Relaxed crystal structures

MgZn3Se4 (P-43m), relaxed in r2SCAN+rVV10:
{"group": "P-43m", "cell": {"a": 5.714}, "sites": [["Mg", "1a", 0, 0, 0], ["Zn", "3c", 0, 0.5, 0.5], ["Se", "4e", 0.2561, 0.2561, 0.2561]]}
